Relaxed structures: F-43m AlP(110) on I-42d MgSiAs2(100)

6 cells of AlP(110) on 2 of MgSiAs2(100), with [001] along [001]; the film is strained by +1.8% and −2.4% in the plane and +0.7% along its normal. The learned potential PET-MAD placed the film on the substrate, for up to three pairs of terminations. DFT then relaxed up to 6 Å on each side of the interface, with the rest of the substrate held and the rest of the film rigid, and the same atoms of each slab alone.

The interface (60 Al, 64 As, 32 Mg, 60 P and 32 Si atoms), relaxed in r2SCAN+rVV10:
248
Lattice="0 10.6697 0 -11.8016 0 0 0 0 56" pbc="T T F"
Si -6.625 6.379 6.789
Si -0.724 6.379 6.789
As -9.745 1.557 8.272
As -3.845 1.557 8.272
As -6.694 4.639 8.281
As -0.793 4.639 8.281
Mg -11.393 10.383 8.39
Mg -5.493 10.383 8.39
As -10.845 6.448 8.499
As -4.944 6.448 8.499
As -7.612 9.03 8.574
As -1.711 9.03 8.574
Si -8.849 0.053 9.825
Si -2.949 0.053 9.825
Mg -11.616 2.61 9.821
Mg -5.715 2.61 9.821
Mg -8.795 5.276 9.822
Mg -2.894 5.276 9.822
Si -6.028 7.956 10.012
Si -0.127 7.956 10.012
As -10.355 9.343 11.128
As -4.454 9.343 11.128
As -7.55 1.348 11.348
As -1.649 1.348 11.348
As -7.244 6.618 11.463
As -1.343 6.618 11.463
As -10.311 4.01 11.584
As -4.41 4.01 11.584
Mg -5.901 0 12.858
Mg 0 0 12.858
Si -8.851 2.667 12.858
Si -2.95 2.667 12.858
Si -5.901 5.335 12.858
Si 0 5.335 12.858
Mg -8.851 8.002 12.858
Mg -2.95 8.002 12.858
As -7.376 4.001 14.121
As -1.475 4.001 14.121
As -10.114 1.334 14.333
As -4.213 1.334 14.333
As -10.539 6.669 14.333
As -4.638 6.669 14.333
As -7.376 9.336 14.546
As -1.475 9.336 14.546
Si -8.851 0 15.809
Si -2.95 0 15.809
Mg -5.901 2.667 15.809
Mg 0 2.667 15.809
Mg -8.851 5.335 15.809
Mg -2.95 5.335 15.809
Si -5.901 8.002 15.809
Si 0 8.002 15.809
As -10.326 9.336 17.071
As -4.426 9.336 17.071
As -7.589 1.334 17.284
As -1.688 1.334 17.284
As -7.163 6.669 17.284
As -1.262 6.669 17.284
As -10.326 4.001 17.497
As -4.426 4.001 17.497
Mg -5.901 0 18.759
Mg 0 0 18.759
Si -8.851 2.667 18.759
Si -2.95 2.667 18.759
Si -5.901 5.335 18.759
Si 0 5.335 18.759
Mg -8.851 8.002 18.759
Mg -2.95 8.002 18.759
As -7.376 4.001 20.021
As -1.475 4.001 20.021
As -10.114 1.334 20.234
As -4.213 1.334 20.234
As -10.539 6.669 20.234
As -4.638 6.669 20.234
As -7.376 9.336 20.447
As -1.475 9.336 20.447
Si -8.851 0 21.709
Si -2.95 0 21.709
Mg -5.901 2.667 21.709
Mg 0 2.667 21.709
Mg -8.851 5.335 21.709
Mg -2.95 5.335 21.709
Si -5.901 8.002 21.709
Si 0 8.002 21.709
As -10.326 9.336 22.972
As -4.426 9.336 22.972
As -7.589 1.334 23.185
As -1.688 1.334 23.185
As -7.163 6.669 23.185
As -1.262 6.669 23.185
As -10.326 4.001 23.397
As -4.426 4.001 23.397
Mg -5.901 0 24.66
Mg 0 0 24.66
Si -8.851 2.667 24.66
Si -2.95 2.667 24.66
Si -5.901 5.335 24.66
Si 0 5.335 24.66
Mg -8.851 8.002 24.66
Mg -2.95 8.002 24.66
As -1.477 4.034 25.913
As -7.467 4.104 25.899
As -4.032 1.128 26.04
As -10.207 1.422 26.142
As -4.669 6.681 26.096
As -10.511 6.646 26.263
As -7.495 9.341 26.322
As -1.36 9.285 26.425
Mg -5.868 2.546 27.086
Si -5.929 8.012 27.504
Si -8.89 0.126 27.595
Mg -2.809 5.529 27.553
Mg -0.004 2.809 27.699
Si -2.834 10.604 27.688
Mg -8.714 5.447 27.84
Si -11.763 8.008 27.813
As -4.43 3.903 28.571
As -7.227 1.224 28.727
As -4.497 9.325 28.782
As -9.944 9.137 29.094
As -1.6 1.4 29.172
As -1.276 6.715 29.238
As -10.084 3.805 29.421
As -6.876 6.709 29.41
Mg -7.037 9.393 29.679
Si -3.444 2.561 30.17
Si -8.333 2.538 30.3
Al -5.176 5.095 30.474
Mg -3.261 7.9 30.505
P -10.585 10.033 31.271
Al -0.894 0.495 31.406
Al -0.885 5.757 31.419
P -7.017 4.053 31.493
P -2.937 4.412 31.501
P -10.54 4.773 31.49
Al -8.448 5.93 31.576
Al -4.582 0.796 31.67
P -2.794 9.938 31.795
Al -8.662 0.731 31.858
P -6.631 10.252 31.871
P -0.8 1.966 33.347
P -4.709 7.158 33.269
Al -10.632 8.547 33.282
P -0.818 7.207 33.352
P -8.569 7.352 33.421
Al -10.66 3.322 33.485
Al -6.531 8.632 33.526
Al -2.792 3.315 33.592
Al -2.823 8.543 33.619
P -4.719 1.994 33.683
Al -6.75 3.171 33.677
P -8.782 1.971 33.794
P -10.676 9.852 35.335
Al -0.778 0.627 35.379
P -10.638 4.658 35.432
Al -8.663 5.978 35.413
Al -4.715 6.002 35.35
Al -0.778 5.985 35.416
Al -4.725 0.556 35.512
P -6.694 4.673 35.471
P -2.737 4.672 35.489
P -6.695 9.922 35.494
P -2.734 9.946 35.498
Al -8.713 0.493 35.556
P -8.662 1.944 37.397
P -4.728 1.944 37.397
P -0.794 1.944 37.397
Al -10.629 3.269 37.397
Al -6.695 3.269 37.397
Al -2.761 3.269 37.397
P -8.662 7.279 37.397
P -4.728 7.279 37.397
P -0.794 7.279 37.397
Al -10.629 8.604 37.397
Al -6.695 8.604 37.397
Al -2.761 8.604 37.397
Al -8.662 0.602 39.342
Al -4.728 0.602 39.342
Al -0.794 0.602 39.342
P -10.629 4.612 39.342
P -6.695 4.612 39.342
P -2.761 4.612 39.342
Al -8.662 5.936 39.342
Al -4.728 5.936 39.342
Al -0.794 5.936 39.342
P -10.629 9.947 39.342
P -6.695 9.947 39.342
P -2.761 9.947 39.342
P -8.662 1.944 41.286
P -4.728 1.944 41.286
P -0.794 1.944 41.286
Al -10.629 3.269 41.287
Al -6.695 3.269 41.287
Al -2.761 3.269 41.287
P -8.662 7.279 41.286
P -4.728 7.279 41.286
P -0.794 7.279 41.286
Al -10.629 8.604 41.287
Al -6.695 8.604 41.287
Al -2.761 8.604 41.287
Al -8.662 0.602 43.232
Al -4.728 0.602 43.232
Al -0.794 0.602 43.232
P -10.629 4.612 43.231
P -6.695 4.612 43.231
P -2.761 4.612 43.231
Al -8.662 5.936 43.232
Al -4.728 5.936 43.232
Al -0.794 5.936 43.232
P -10.629 9.947 43.231
P -6.695 9.947 43.231
P -2.761 9.947 43.231
P -8.662 1.924 45.192
P -4.728 1.924 45.192
P -0.794 1.924 45.192
Al -10.628 3.258 45.151
Al -6.694 3.258 45.151
Al -2.76 3.258 45.151
P -8.662 7.258 45.192
P -4.728 7.258 45.192
P -0.794 7.258 45.192
Al -10.628 8.592 45.151
Al -6.694 8.592 45.151
Al -2.76 8.592 45.151
P -10.63 4.616 47.1
P -6.696 4.616 47.1
P -2.762 4.616 47.1
P -10.63 9.951 47.1
P -6.696 9.951 47.1
P -2.762 9.951 47.1
Al -8.661 0.607 47.196
Al -4.727 0.607 47.196
Al -0.793 0.607 47.196
Al -8.661 5.942 47.196
Al -4.727 5.942 47.196
Al -0.793 5.942 47.196
Al -10.633 2.87 48.641
Al -6.699 2.87 48.641
Al -2.765 2.87 48.641
Al -10.633 8.205 48.641
Al -6.699 8.205 48.641
Al -2.765 8.205 48.641
P -8.667 1.796 49.238
P -4.733 1.796 49.238
P -0.799 1.796 49.238
P -8.667 7.131 49.238
P -4.733 7.131 49.238
P -0.799 7.131 49.238

The strained slab of F-43m AlP(110) alone (60 Al and 60 P atoms), relaxed in r2SCAN+rVV10:
120
Lattice="0 10.6697 0 -11.8016 0 0 0 0 32" pbc="T T F"
P -10.634 4.458 7.078
P -6.7 4.458 7.079
P -2.767 4.459 7.078
P -10.634 9.793 7.077
P -6.7 9.794 7.078
P -2.766 9.793 7.078
Al -8.667 0.199 7.675
Al -4.733 0.198 7.675
Al -0.799 0.198 7.675
Al -8.666 5.532 7.675
Al -4.733 5.534 7.675
Al -0.798 5.533 7.674
Al -10.63 3.269 9.118
Al -6.697 3.269 9.119
Al -2.762 3.27 9.118
Al -10.63 8.604 9.118
Al -6.696 8.605 9.118
Al -2.762 8.604 9.119
P -8.664 1.943 9.214
P -4.73 1.944 9.215
P -0.797 1.944 9.215
P -8.664 7.279 9.215
P -4.73 7.278 9.215
P -0.797 7.278 9.214
P -10.629 4.586 11.122
P -6.697 4.585 11.122
P -2.763 4.586 11.122
P -10.631 9.92 11.121
P -6.697 9.921 11.122
P -2.763 9.921 11.123
Al -8.663 0.584 11.163
Al -4.729 0.585 11.163
Al -0.795 0.584 11.163
Al -8.662 5.919 11.163
Al -4.729 5.919 11.163
Al -0.794 5.919 11.163
P -8.662 1.941 13.082
P -4.729 1.941 13.082
P -0.795 1.941 13.082
Al -10.63 3.266 13.082
Al -6.696 3.266 13.082
Al -2.762 3.266 13.082
P -8.662 7.276 13.082
P -4.729 7.276 13.082
P -0.795 7.276 13.082
Al -10.63 8.601 13.082
Al -6.696 8.601 13.082
Al -2.762 8.601 13.082
Al -8.663 0.599 15.027
Al -4.729 0.599 15.027
Al -0.795 0.599 15.027
P -10.63 4.609 15.027
P -6.696 4.609 15.027
P -2.762 4.609 15.027
Al -8.663 5.934 15.027
Al -4.729 5.934 15.027
Al -0.795 5.934 15.027
P -10.63 9.944 15.027
P -6.696 9.944 15.027
P -2.762 9.944 15.027
P -8.662 1.941 16.971
P -4.729 1.941 16.971
P -0.795 1.941 16.971
Al -10.63 3.266 16.971
Al -6.696 3.266 16.971
Al -2.762 3.266 16.971
P -8.662 7.276 16.971
P -4.729 7.276 16.971
P -0.795 7.276 16.971
Al -10.63 8.601 16.971
Al -6.696 8.601 16.971
Al -2.762 8.601 16.971
Al -8.663 0.599 18.916
Al -4.729 0.599 18.916
Al -0.795 0.599 18.916
P -10.63 4.609 18.916
P -6.696 4.609 18.916
P -2.762 4.609 18.916
Al -8.663 5.934 18.916
Al -4.729 5.934 18.916
Al -0.795 5.934 18.916
P -10.63 9.944 18.916
P -6.696 9.944 18.916
P -2.762 9.944 18.916
Al -10.629 3.255 20.836
Al -6.695 3.255 20.836
Al -2.761 3.255 20.836
Al -10.629 8.59 20.836
Al -6.695 8.59 20.836
Al -2.761 8.59 20.836
P -8.663 1.921 20.877
P -4.729 1.921 20.877
P -0.795 1.921 20.877
P -8.663 7.256 20.877
P -4.729 7.256 20.877
P -0.795 7.256 20.877
P -10.63 4.613 22.785
P -6.697 4.613 22.785
P -2.763 4.613 22.785
P -10.63 9.948 22.785
P -6.697 9.948 22.785
P -2.763 9.948 22.785
Al -8.662 0.604 22.881
Al -4.728 0.604 22.881
Al -0.794 0.604 22.881
Al -8.662 5.939 22.881
Al -4.728 5.939 22.881
Al -0.794 5.939 22.881
Al -10.634 2.867 24.326
Al -6.7 2.867 24.326
Al -2.766 2.867 24.326
Al -10.634 8.202 24.326
Al -6.7 8.202 24.326
Al -2.766 8.202 24.326
P -8.668 1.793 24.923
P -4.734 1.793 24.923
P -0.8 1.793 24.923
P -8.668 7.128 24.923
P -4.734 7.128 24.923
P -0.8 7.128 24.923

The interface (60 Al, 64 As, 32 Mg, 60 P and 32 Si atoms), relaxed in r2SCAN+rVV10:
248
Lattice="0 10.6697 0 -11.8016 0 0 0 0 56" pbc="T T F"
As -10.023 7.578 6.734
As -4.122 7.578 6.734
As -8.027 9.164 6.987
As -2.126 9.164 6.987
Si -5.922 8.213 8.301
Si -0.021 8.213 8.301
Si -9.249 0.045 8.357
Si -3.349 0.045 8.357
Mg -9.239 5.86 8.494
Mg -3.338 5.86 8.494
Mg -11.201 1.802 8.675
Mg -5.3 1.802 8.675
As -7.679 1.326 9.646
As -1.778 1.326 9.646
As -7.077 6.591 9.643
As -1.176 6.591 9.643
As -10.339 3.968 9.931
As -4.439 3.968 9.931
As -10.546 9.426 9.866
As -4.646 9.426 9.866
Si -8.818 2.676 11.219
Si -2.917 2.676 11.219
Si -5.909 5.321 11.237
Si -0.008 5.321 11.237
Mg -8.806 7.977 11.222
Mg -2.905 7.977 11.222
Mg -6.085 0.164 11.388
Mg -0.184 0.164 11.388
As -7.376 4.001 12.511
As -1.475 4.001 12.511
As -10.114 1.334 12.724
As -4.213 1.334 12.724
As -10.539 6.669 12.724
As -4.638 6.669 12.724
As -7.376 9.336 12.937
As -1.475 9.336 12.937
Si -8.851 0 14.199
Si -2.95 0 14.199
Mg -5.901 2.667 14.199
Mg 0 2.667 14.199
Mg -8.851 5.335 14.199
Mg -2.95 5.335 14.199
Si -5.901 8.002 14.199
Si 0 8.002 14.199
As -10.326 9.336 15.461
As -4.426 9.336 15.461
As -7.589 1.334 15.674
As -1.688 1.334 15.674
As -7.163 6.669 15.674
As -1.262 6.669 15.674
As -10.326 4.001 15.887
As -4.426 4.001 15.887
Mg -5.901 0 17.149
Mg 0 0 17.149
Si -8.851 2.667 17.149
Si -2.95 2.667 17.149
Si -5.901 5.335 17.149
Si 0 5.335 17.149
Mg -8.851 8.002 17.149
Mg -2.95 8.002 17.149
As -7.376 4.001 18.412
As -1.475 4.001 18.412
As -10.114 1.334 18.625
As -4.213 1.334 18.625
As -10.539 6.669 18.625
As -4.638 6.669 18.625
As -7.376 9.336 18.837
As -1.475 9.336 18.837
Si -8.851 0 20.1
Si -2.95 0 20.1
Mg -5.901 2.667 20.1
Mg 0 2.667 20.1
Mg -8.851 5.335 20.1
Mg -2.95 5.335 20.1
Si -5.901 8.002 20.1
Si 0 8.002 20.1
As -10.326 9.336 21.362
As -4.426 9.336 21.362
As -7.589 1.334 21.575
As -1.688 1.334 21.575
As -7.163 6.669 21.575
As -1.262 6.669 21.575
As -10.326 4.001 21.788
As -4.426 4.001 21.788
Mg -5.901 0 23.05
Mg 0 0 23.05
Si -8.851 2.667 23.05
Si -2.95 2.667 23.05
Si -5.901 5.335 23.05
Si 0 5.335 23.05
Mg -8.851 8.002 23.05
Mg -2.95 8.002 23.05
As -7.376 4.001 24.313
As -1.475 4.001 24.313
As -10.114 1.334 24.525
As -4.213 1.334 24.525
As -10.539 6.669 24.525
As -4.638 6.669 24.525
As -7.333 9.217 24.7
As -1.466 9.295 24.729
Mg -5.836 2.754 25.94
Mg -11.628 2.871 25.886
Si -8.882 10.521 25.866
Si -2.89 0.025 25.975
Mg -8.712 5.521 26.04
Si -0.023 7.942 26.012
Mg -2.897 5.396 26.133
Si -5.858 7.985 26.071
As -7.534 1.184 27.202
As -1.455 1.453 27.202
As -10.389 9.286 27.229
As -4.434 9.451 27.301
As -10.245 4.139 27.635
As -7.149 6.833 27.707
As -1.189 6.811 27.768
As -4.459 3.999 27.884
Si -9.034 2.358 28.56
Mg -5.42 0.893 28.724
Si -2.711 2.649 28.834
Mg -8.447 8.927 29.003
Mg -0.341 10.495 28.977
Si -11.371 5.561 29.175
Mg -2.867 8.543 29.222
Si -6.022 5.3 29.282
As -9.819 0.573 29.789
As -7.221 3.192 29.82
As -3.112 0.572 29.966
As -1.424 4.404 30.191
Al -10.394 6.885 31.317
P -0.489 8.346 31.316
Al -6.177 6.727 31.429
P -8.244 8.01 31.354
P -4.197 8.044 31.387
P -4.332 3.278 31.688
Al -10.231 1.759 31.763
P -0.548 2.944 31.793
Al -2.236 6.766 31.758
P -8.226 3.035 31.924
Al -2.615 1.738 31.997
Al -6.158 1.948 32.064
Al -8.303 9.445 33.316
P -6.275 0.082 33.446
Al -4.273 9.424 33.395
Al -0.416 9.523 33.407
P -10.243 0.199 33.525
P -10.303 5.694 33.464
P -6.261 5.713 33.594
P -2.384 0.152 33.66
Al -4.353 4.336 33.71
Al -0.384 4.295 33.712
Al -8.264 4.52 33.693
P -2.335 5.577 33.74
P -8.293 8.298 35.445
Al -10.212 1.537 35.491
Al -6.318 1.511 35.452
Al -2.381 1.562 35.535
P -8.267 2.92 35.473
P -4.361 2.868 35.545
Al -10.255 6.956 35.483
Al -6.317 6.996 35.54
P -4.338 8.275 35.488
P -0.394 8.299 35.472
P -0.382 2.852 35.55
Al -2.356 6.999 35.578
P -10.24 0.242 37.452
P -6.306 0.242 37.452
P -2.372 0.242 37.452
Al -8.273 4.252 37.452
Al -4.339 4.252 37.452
Al -0.405 4.252 37.452
P -10.24 5.576 37.452
P -6.306 5.576 37.452
P -2.372 5.576 37.452
Al -8.273 9.586 37.452
Al -4.339 9.586 37.452
Al -0.405 9.586 37.452
Al -10.24 1.584 39.397
Al -6.306 1.584 39.397
Al -2.372 1.584 39.397
P -8.273 2.909 39.397
P -4.339 2.909 39.397
P -0.405 2.909 39.397
Al -10.24 6.919 39.397
Al -6.306 6.919 39.397
Al -2.372 6.919 39.397
P -8.273 8.244 39.397
P -4.339 8.244 39.397
P -0.405 8.244 39.397
P -10.24 0.242 41.342
P -6.306 0.242 41.342
P -2.372 0.242 41.342
Al -8.273 4.252 41.342
Al -4.339 4.252 41.342
Al -0.405 4.252 41.342
P -10.24 5.576 41.342
P -6.306 5.576 41.342
P -2.372 5.576 41.342
Al -8.273 9.586 41.342
Al -4.339 9.586 41.342
Al -0.405 9.586 41.342
Al -10.24 1.584 43.287
Al -6.306 1.584 43.287
Al -2.372 1.584 43.287
P -8.273 2.909 43.287
P -4.339 2.909 43.287
P -0.405 2.909 43.287
Al -10.24 6.919 43.287
Al -6.306 6.919 43.287
Al -2.372 6.919 43.287
P -8.273 8.244 43.287
P -4.339 8.244 43.287
P -0.405 8.244 43.287
P -10.24 0.262 45.247
P -6.306 0.262 45.247
P -2.373 0.262 45.247
Al -8.273 4.263 45.206
Al -4.339 4.263 45.206
Al -0.405 4.263 45.206
P -10.24 5.597 45.247
P -6.306 5.597 45.247
P -2.373 5.597 45.247
Al -8.273 9.598 45.206
Al -4.339 9.598 45.206
Al -0.405 9.598 45.206
P -8.274 2.905 47.155
P -4.34 2.905 47.155
P -0.406 2.905 47.155
P -8.274 8.239 47.155
P -4.34 8.239 47.155
P -0.406 8.239 47.155
Al -10.24 1.579 47.251
Al -6.306 1.579 47.251
Al -2.372 1.579 47.251
Al -10.24 6.914 47.251
Al -6.306 6.914 47.251
Al -2.372 6.914 47.251
Al -8.278 4.651 48.696
Al -4.344 4.651 48.696
Al -0.41 4.651 48.696
Al -8.278 9.985 48.696
Al -4.344 9.985 48.696
Al -0.41 9.985 48.696
P -10.245 0.39 49.294
P -6.312 0.39 49.294
P -2.378 0.39 49.294
P -10.245 5.724 49.294
P -6.312 5.724 49.294
P -2.378 5.724 49.294
